Relaxed structures: LaLuK2F8

In LaLuK2F8, every La atom was replaced by Y, Ce or Bi. Each began in the structure of LaLuK2F8, and the atoms and the lattice relaxed within its symmetry.

LaLuK2F8 (P4/mmm), relaxed in PBEsol (GPAW):
{"group": "P4/mmm", "cell": {"a": 3.903, "c": 24.697}, "sites": [["F", "4i", 0, 0.5, 0.0724], ["F", "4i", 0, 0.5, 0.1711], ["F", "4i", 0, 0.5, 0.3162], ["F", "4i", 0, 0.5, 0.4275], ["K", "1a", 0, 0, 0], ["K", "1b", 0, 0, 0.5], ["K", "2g", 0, 0, 0.2436], ["La", "2h", 0.5, 0.5, 0.3718], ["Lu", "2h", 0.5, 0.5, 0.1218]]}
